Relaxed structures from a DFT study of Cu on Ga's site at the Ga core of the 30° Shockley partial in GaAs (F-43m)

They can include metastable forms and reference structures, such as a clean host or a free molecule. Learned potentials proposed many of the starting structures, and made any amorphous part.

The defect in the perfect supercell (As288CuGa287), relaxed in r2SCAN:
576
Lattice="20.8284 -19.6372 0 20.8284 19.6372 0 0 0 16.0337" pbc="T T T"
As 20.829 -17.183 0
Ga 23.142 -16.368 0
As 16.201 -13.909 0.001
As 23.14 -13.913 0.001
Ga 18.515 -13.092 0.001
Ga 25.454 -13.097 0.001
As 11.571 -10.64 0
As 18.515 -10.637 0.001
As 25.452 -10.644 0.002
Ga 13.885 -9.821 0.001
Ga 20.83 -9.819 0.001
Ga 27.767 -9.826 0
As 13.886 -7.365 0
As 20.833 -7.365 0
Ga 9.255 -6.549 0
Ga 16.201 -6.546 0.001
Ga 23.15 -6.549 0
As 9.257 -4.095 -0.001
As 16.202 -4.091 0
As 23.151 -4.094 0
Ga 4.626 -3.277 -0.001
Ga 11.571 -3.275 0
Ga 18.517 -3.272 0
As 4.627 -0.823 -0.001
As 11.571 -0.82 -0.001
As 18.516 -0.817 -0.001
As 25.465 -0.826 0
As 39.346 -0.816 0
Ga 0.001 -0.001 0
Ga 6.941 -0.005 0
Ga 13.885 0.001 -0.001
Ga 20.832 0 -0.001
Ga 34.719 -0.001 -0.001
As 6.941 2.449 0
As 27.776 2.445 0
As 20.828 2.455 -0.001
As 34.717 2.456 0.002
Ga 9.254 3.269 0.001
Ga 23.144 3.27 -0.001
Ga 30.09 3.262 -0.001
Ga 37.032 3.273 0
As 9.253 5.721 0
As 23.14 5.725 -0.001
As 30.087 5.72 0
Ga 25.455 6.541 -0.001
Ga 32.4 6.542 0.001
Ga 11.563 6.55 0
As 25.453 8.996 -0.001
Ga 27.768 9.813 0
As 27.769 12.268 -0.001
Ga 18.509 16.366 0
Ga 19.672 -16.366 2.004
As 19.671 -13.911 2.005
As 26.612 -13.915 2.005
Ga 15.044 -13.093 2.005
Ga 21.985 -13.094 2.005
As 15.043 -10.637 2.005
As 21.984 -10.639 2.006
As 28.927 -10.642 2.004
Ga 17.358 -9.819 2.005
Ga 24.299 -9.823 2.006
As 10.414 -7.367 2.004
As 17.359 -7.364 2.005
As 24.307 -7.368 2.003
As 31.252 -7.366 2.007
Ga 26.627 -6.555 2
Ga 33.581 -6.567 2.012
Ga 12.728 -6.548 2.005
Ga 19.675 -6.546 2.005
As 5.784 -4.096 2.003
As 12.73 -4.093 2.004
As 19.676 -4.091 2.004
As 26.631 -4.1 2
As 33.562 -4.103 2.009
Ga 8.099 -3.277 2.004
Ga 15.044 -3.273 2.004
Ga 21.993 -3.275 2.003
Ga 28.954 -3.295 1.989
Ga 35.871 -3.278 2
As 1.158 -0.82 2.004
As 8.1 -0.823 2.004
As 15.043 -0.818 2.003
As 21.99 -0.82 2.004
As 28.94 -0.835 2
As 35.875 -0.82 2.004
Ga 3.471 -0.004 2.004
Ga 10.413 -0.003 2.004
Ga 17.357 0.003 2.003
Ga 24.307 -0.006 2.003
Ga 31.255 -0.018 1.998
Ga 38.186 -0.001 2.003
As 24.302 2.45 2.004
As 31.249 2.443 2.001
As 3.471 2.451 2.005
As 10.413 2.451 2.004
As 17.355 2.459 2.001
As 38.187 2.454 2.005
Ga 5.785 3.269 2.004
Ga 12.726 3.273 2.003
Ga 19.67 3.275 2.003
Ga 26.618 3.265 2.003
Ga 33.56 3.27 2.005
As 12.723 5.728 2.002
As 19.666 5.73 2.001
As 26.614 5.721 2.004
As 33.557 5.726 2.005
Ga 8.097 6.543 2.004
Ga 21.981 6.545 2.003
Ga 28.928 6.539 2.004
Ga 15.031 6.559 1.996
As 15.025 9.018 1.991
As 21.979 9 2
As 28.927 8.995 2.004
Ga 10.414 9.819 2
Ga 17.34 9.828 1.998
Ga 24.294 9.815 2.003
Ga 31.241 9.815 2.005
As 17.338 12.28 1.994
As 24.294 12.27 2
Ga 19.655 13.093 1.998
Ga 26.609 13.086 2.003
As 19.67 15.547 2.003
Ga 21.984 16.362 2.003
As 20.828 -17.185 4.008
Ga 23.142 -16.367 4.008
As 16.2 -13.91 4.009
As 23.142 -13.913 4.009
Ga 18.514 -13.092 4.009
Ga 25.456 -13.095 4.009
As 11.571 -10.639 4.008
As 18.514 -10.637 4.009
As 25.456 -10.641 4.009
Ga 13.885 -9.82 4.009
Ga 20.829 -9.82 4.01
Ga 27.772 -9.824 4.008
As 13.887 -7.365 4.008
As 20.833 -7.365 4.008
As 27.774 -7.37 4.009
Ga 9.254 -6.55 4.008
Ga 30.091 -6.556 4.006
Ga 16.202 -6.546 4.009
Ga 23.149 -6.548 4.008
As 9.257 -4.095 4.008
As 16.203 -4.09 4.008
As 23.152 -4.094 4.007
As 30.094 -4.1 4.008
As 37.029 -4.092 4.008
Ga 4.628 -3.277 4.008
Ga 11.571 -3.276 4.008
Ga 18.518 -3.272 4.009
Ga 25.47 -3.281 4.005
Ga 32.408 -3.28 4.006
As 4.629 -0.822 4.008
As 11.572 -0.821 4.008
As 18.516 -0.816 4.008
As 25.465 -0.825 4.007
As 32.406 -0.823 4.009
As 39.343 -0.82 4.008
Ga 0 -0.002 4.008
Ga 6.942 -0.004 4.008
Ga 13.885 -0.001 4.008
Ga 20.832 0 4.008
Ga 27.782 -0.013 4.005
Ga 34.718 -0.003 4.007
As 27.776 2.444 4.007
As 6.942 2.45 4.008
As 13.884 2.454 4.007
As 20.828 2.455 4.007
As 34.716 2.453 4.009
Ga 9.256 3.27 4.008
Ga 16.196 3.277 4.004
Ga 23.144 3.27 4.008
Ga 30.09 3.262 4.006
Ga 37.03 3.272 4.009
As 9.255 5.724 4.008
As 16.193 5.733 4.002
As 23.14 5.725 4.007
As 30.087 5.72 4.007
Ga 11.569 6.545 4.008
Ga 18.508 6.549 4.005
Ga 25.456 6.54 4.008
Ga 32.4 6.542 4.009
As 11.569 8.998 4.008
As 18.505 9.004 4.002
As 25.453 8.995 4.007
Ga 13.883 9.818 4.008
Ga 20.82 9.819 4.005
Ga 27.768 9.812 4.009
As 13.889 12.269 4.026
As 20.821 12.273 4.003
As 27.768 12.268 4.007
Ga 16.198 13.09 4.008
Ga 23.137 13.089 4.005
As 23.142 15.543 4.007
Ga 18.513 16.362 4.008
Ga 19.672 -16.366 6.013
As 19.671 -13.911 6.013
As 26.613 -13.914 6.013
Ga 15.043 -13.092 6.013
Ga 21.985 -13.094 6.013
As 15.043 -10.637 6.013
As 21.985 -10.639 6.013
As 28.928 -10.641 6.013
Ga 17.357 -9.819 6.013
Ga 24.301 -9.823 6.013
As 10.413 -7.367 6.012
As 17.36 -7.363 6.013
As 24.303 -7.368 6.014
As 31.242 -7.368 6.013
Ga 26.619 -6.552 6.014
Ga 12.728 -6.548 6.013
Ga 19.676 -6.545 6.014
Ga 33.556 -6.548 6.012
As 5.785 -4.096 6.012
As 12.729 -4.093 6.012
As 19.677 -4.09 6.013
As 26.622 -4.098 6.014
As 33.559 -4.093 6.013
Ga 8.099 -3.277 6.012
Ga 15.044 -3.273 6.013
Ga 21.995 -3.275 6.014
Ga 28.939 -3.283 6.013
Ga 35.873 -3.277 6.012
As 1.157 -0.82 6.012
As 8.1 -0.823 6.012
As 15.044 -0.818 6.012
As 21.991 -0.82 6.013
As 28.936 -0.827 6.014
As 35.873 -0.821 6.013
Ga 3.471 -0.003 6.012
Ga 10.414 -0.003 6.012
Ga 17.357 0.003 6.012
Ga 24.308 -0.007 6.013
Ga 31.249 -0.007 6.013
Ga 38.186 -0.002 6.012
As 24.303 2.449 6.013
As 31.247 2.449 6.013
As 3.471 2.451 6.013
As 10.413 2.451 6.012
As 17.354 2.46 6.012
As 38.186 2.453 6.013
Ga 5.785 3.269 6.012
Ga 12.726 3.272 6.012
Ga 19.67 3.275 6.012
Ga 26.619 3.263 6.013
Ga 33.56 3.27 6.013
As 12.726 5.725 6.012
As 19.666 5.73 6.011
As 26.614 5.719 6.013
As 33.558 5.726 6.013
Ga 8.099 6.543 6.013
Ga 15.039 6.544 6.011
Ga 21.982 6.545 6.012
Ga 28.929 6.536 6.013
As 15.041 8.995 6.011
As 21.979 9 6.011
As 28.927 8.993 6.013
Ga 10.415 9.815 6.013
Ga 17.352 9.819 6.011
Ga 24.294 9.815 6.012
Ga 31.241 9.815 6.013
As 17.36 12.273 6.011
As 24.294 12.269 6.011
Ga 19.671 13.091 6.011
Ga 26.61 13.086 6.012
As 19.672 15.545 6.012
Ga 21.985 16.362 6.012
As 20.829 -17.185 8.017
Ga 23.142 -16.367 8.017
As 16.2 -13.91 8.017
As 23.142 -13.913 8.017
Ga 18.514 -13.092 8.017
Ga 25.456 -13.095 8.017
As 11.571 -10.639 8.017
As 18.514 -10.637 8.017
As 25.456 -10.641 8.017
Ga 13.885 -9.82 8.017
Ga 20.829 -9.82 8.017
Ga 27.772 -9.825 8.018
As 13.887 -7.364 8.017
As 20.833 -7.365 8.018
As 27.775 -7.37 8.018
Ga 9.254 -6.55 8.017
Ga 30.092 -6.556 8.021
Ga 16.202 -6.546 8.018
Ga 23.15 -6.549 8.02
As 9.257 -4.095 8.016
As 16.203 -4.09 8.017
As 23.152 -4.094 8.019
As 30.095 -4.1 8.02
As 37.029 -4.092 8.017
Ga 4.628 -3.277 8.016
Ga 11.571 -3.276 8.017
Ga 18.518 -3.272 8.017
Ga 25.47 -3.281 8.023
Ga 32.409 -3.28 8.021
As 4.629 -0.823 8.016
As 11.572 -0.821 8.016
As 18.516 -0.816 8.017
As 25.465 -0.825 8.02
As 32.406 -0.824 8.018
As 39.343 -0.82 8.017
Ga 0 -0.002 8.016
Ga 6.942 -0.004 8.016
Ga 13.885 -0.001 8.017
Ga 20.832 -0.001 8.017
Ga 27.782 -0.013 8.022
Ga 34.719 -0.003 8.018
As 27.776 2.444 8.02
As 6.942 2.45 8.016
As 13.884 2.454 8.017
As 20.828 2.455 8.017
As 34.716 2.453 8.017
Ga 9.256 3.271 8.016
Ga 16.197 3.276 8.019
Ga 23.144 3.27 8.017
Ga 30.09 3.262 8.02
Ga 37.03 3.272 8.017
As 9.255 5.724 8.017
As 16.194 5.732 8.02
As 23.14 5.725 8.017
As 30.087 5.72 8.019
Ga 11.569 6.546 8.016
Ga 18.508 6.549 8.018
Ga 25.456 6.54 8.017
Ga 32.4 6.542 8.017
As 11.569 8.998 8.017
As 18.506 9.003 8.019
As 25.453 8.995 8.017
Ga 13.883 9.818 8.014
Ga 20.821 9.819 8.018
Ga 27.768 9.812 8.017
As 13.889 12.269 7.997
As 20.822 12.272 8.019
As 27.768 12.268 8.017
Ga 16.198 13.089 8.014
Ga 23.137 13.089 8.018
As 23.142 15.543 8.016
Ga 18.513 16.362 8.016
Ga 19.672 -16.366 10.021
As 19.671 -13.911 10.021
As 26.612 -13.915 10.021
Ga 15.043 -13.092 10.021
Ga 21.985 -13.094 10.021
As 15.043 -10.637 10.021
As 21.984 -10.639 10.021
As 28.927 -10.642 10.022
Ga 17.358 -9.819 10.022
Ga 24.299 -9.823 10.021
As 10.413 -7.367 10.021
As 17.359 -7.364 10.022
As 24.308 -7.369 10.024
As 31.253 -7.366 10.02
Ga 26.629 -6.555 10.028
Ga 33.584 -6.569 10.013
Ga 12.728 -6.548 10.021
Ga 19.675 -6.546 10.023
As 5.784 -4.096 10.02
As 12.729 -4.092 10.021
As 19.676 -4.09 10.021
As 26.631 -4.1 10.028
As 33.563 -4.105 10.018
Ga 8.098 -3.277 10.021
Ga 15.044 -3.273 10.021
Ga 21.993 -3.275 10.023
Ga 28.955 -3.295 10.038
Ga 35.871 -3.277 10.025
As 1.158 -0.821 10.02
As 8.1 -0.823 10.02
As 15.043 -0.818 10.021
As 21.99 -0.82 10.022
As 28.941 -0.835 10.028
As 35.874 -0.819 10.021
Ga 3.471 -0.004 10.02
Ga 10.413 -0.003 10.02
Ga 17.358 0.003 10.022
Ga 24.307 -0.006 10.024
Ga 31.255 -0.019 10.029
Ga 38.186 -0.001 10.021
As 24.302 2.45 10.022
As 31.249 2.442 10.025
As 3.471 2.451 10.021
As 10.413 2.452 10.02
As 17.355 2.458 10.023
As 38.187 2.455 10.02
Ga 5.785 3.269 10.021
Ga 12.726 3.273 10.021
Ga 19.67 3.275 10.021
Ga 26.618 3.265 10.023
Ga 33.56 3.27 10.021
As 12.723 5.728 10.022
As 19.666 5.73 10.023
As 26.614 5.721 10.022
As 33.557 5.726 10.021
Ga 8.097 6.543 10.021
Ga 21.982 6.545 10.021
Ga 28.928 6.539 10.022
Ga 15.032 6.558 10.025
As 15.026 9.015 10.03
As 21.979 9 10.022
As 28.927 8.995 10.021
Ga 10.414 9.819 10.025
Ga 17.34 9.828 10.023
Ga 24.294 9.815 10.021
Ga 31.241 9.815 10.021
As 17.34 12.28 10.027
As 24.294 12.269 10.022
Ga 19.656 13.092 10.023
Ga 26.609 13.086 10.022
As 19.67 15.546 10.02
Ga 21.984 16.362 10.02
As 20.829 -17.183 12.025
Ga 23.142 -16.368 12.025
As 16.201 -13.909 12.025
As 23.14 -13.913 12.025
Ga 18.516 -13.091 12.025
Ga 25.455 -13.097 12.025
As 11.571 -10.64 12.026
As 18.515 -10.636 12.026
As 25.452 -10.644 12.024
Ga 13.885 -9.821 12.026
Ga 20.83 -9.819 12.026
Ga 27.767 -9.826 12.027
As 13.886 -7.365 12.025
As 20.833 -7.365 12.026
As 27.792 -7.374 12.03
Ga 9.255 -6.55 12.025
Ga 16.201 -6.546 12.026
Ga 23.15 -6.549 12.028
As 9.257 -4.095 12.025
As 16.202 -4.091 12.025
As 23.152 -4.094 12.027
As 30.122 -4.121 12.038
As 37.028 -4.085 12.03
Ga 4.626 -3.277 12.025
Ga 11.571 -3.275 12.025
Ga 18.517 -3.272 12.026
Ga 25.47 -3.282 12.03
As 4.628 -0.823 12.025
As 11.571 -0.82 12.025
As 18.516 -0.817 12.026
As 25.465 -0.826 12.027
As 32.416 -0.844 12.033
As 39.346 -0.816 12.024
Ga 0.001 -0.001 12.024
Ga 6.941 -0.005 12.024
Ga 13.885 0.001 12.025
Ga 20.832 0 12.026
Ga 27.782 -0.012 12.03
Ga 34.719 -0.001 12.026
As 6.941 2.449 12.025
As 27.776 2.445 12.027
As 13.883 2.457 12.025
As 20.828 2.454 12.025
As 34.717 2.456 12.024
Ga 9.254 3.269 12.024
Ga 16.195 3.282 12.027
Ga 23.144 3.27 12.026
Ga 30.09 3.262 12.027
Ga 37.032 3.273 12.025
As 9.253 5.722 12.025
As 16.19 5.739 12.028
As 23.14 5.725 12.025
As 30.087 5.72 12.026
Ga 25.455 6.541 12.025
Ga 32.4 6.541 12.026
Ga 11.564 6.551 12.024
Ga 18.506 6.555 12.025
As 11.559 9.002 12.033
As 18.5 9.008 12.028
As 25.454 8.996 12.025
Ga 20.815 9.82 12.025
Ga 27.768 9.813 12.025
Ga 13.852 9.885 12.025
As 20.814 12.274 12.028
As 27.769 12.268 12.025
Ga 16.128 13.094 12.021
Ga 23.131 13.088 12.026
As 23.139 15.543 12.025
Ga 18.508 16.365 12.023
Ga 30.134 -6.588 12.064
Ga 32.452 -3.32 12.062
As 13.807 12.334 12.066
Ga 19.677 -16.36 14.029
As 19.673 -13.907 14.03
As 26.604 -13.924 14.03
Ga 15.044 -13.093 14.03
Ga 21.987 -13.091 14.03
As 28.904 -10.664 14.03
As 15.043 -10.638 14.03
As 21.986 -10.637 14.03
Ga 17.358 -9.819 14.03
Ga 24.302 -9.822 14.03
Ga 31.2 -9.812 14.029
As 10.414 -7.367 14.029
As 17.359 -7.364 14.03
As 24.31 -7.368 14.031
As 31.343 -7.394 14.032
Ga 26.632 -6.557 14.031
Ga 12.728 -6.548 14.03
Ga 19.675 -6.546 14.03
Cu 33.549 -6.547 14.027
As 33.626 -4.18 14.033
As 5.784 -4.096 14.029
As 12.729 -4.093 14.029
As 19.676 -4.091 14.03
As 26.632 -4.101 14.031
Ga 8.099 -3.277 14.029
Ga 15.044 -3.273 14.03
Ga 21.992 -3.276 14.03
Ga 28.957 -3.295 14.031
Ga 35.859 -3.245 14.028
As 1.155 -0.822 14.029
As 8.099 -0.822 14.029
As 15.043 -0.818 14.029
As 21.99 -0.821 14.03
As 28.941 -0.835 14.031
As 35.888 -0.794 14.029
Ga 3.468 -0.007 14.029
Ga 10.413 -0.002 14.029
Ga 17.357 0.003 14.029
Ga 24.307 -0.006 14.03
Ga 31.257 -0.02 14.031
Ga 38.197 0.012 14.029
As 3.467 2.447 14.029
As 24.302 2.45 14.03
As 31.249 2.442 14.03
As 10.412 2.453 14.029
As 17.355 2.459 14.029
As 38.193 2.464 14.029
Ga 5.78 3.262 14.029
Ga 12.725 3.277 14.029
Ga 19.67 3.276 14.029
Ga 26.618 3.266 14.03
Ga 33.56 3.268 14.03
As 12.721 5.732 14.029
As 19.666 5.731 14.028
As 26.614 5.721 14.03
As 33.558 5.725 14.03
Ga 8.087 6.529 14.029
Ga 21.981 6.546 14.029
Ga 28.928 6.539 14.03
Ga 15.026 6.574 14.028
As 15.013 9.034 14.027
As 21.978 9 14.028
As 28.927 8.995 14.029
Ga 17.329 9.837 14.028
Ga 24.293 9.815 14.029
Ga 31.241 9.815 14.03
As 17.316 12.288 14.027
As 24.294 12.27 14.028
Ga 19.637 13.092 14.028
Ga 26.609 13.087 14.029
As 19.665 15.546 14.028
Ga 21.979 16.36 14.028
As 27.79 -7.374 16.032
Ga 30.131 -6.588 15.997
As 30.121 -4.121 16.024
As 37.028 -4.084 16.027
Ga 25.47 -3.282 16.031
Ga 32.451 -3.317 15.999
As 32.416 -0.842 16.029
Ga 27.782 -0.012 16.031
As 13.883 2.457 16.032
Ga 16.195 3.282 16.031
As 16.19 5.74 16.028
Ga 18.505 6.555 16.031
As 11.558 9.001 16.025
As 18.5 9.008 16.027
Ga 20.815 9.82 16.031
Ga 13.85 9.885 16.026
As 13.805 12.336 15.993
As 20.813 12.274 16.027
Ga 16.128 13.096 16.031
Ga 23.131 13.089 16.031
As 23.139 15.543 16.032
